Relaxed structures from a DFT study of a free-standing 0.23 nm thick (111) film of Pt (Fm-3m); 1 atomic layer

They can include metastable forms, forms that only their symmetry keeps from distorting, and reference structures, such as a clean host or a free molecule. Many lattices were held, and may come from another functional.

A film (1 Pt atom), relaxed in PBEsol:
1
Lattice="2.7698 0 0 1.3849 2.3988 0 0 0 15" pbc="T T F"
Pt 0 0 7.5
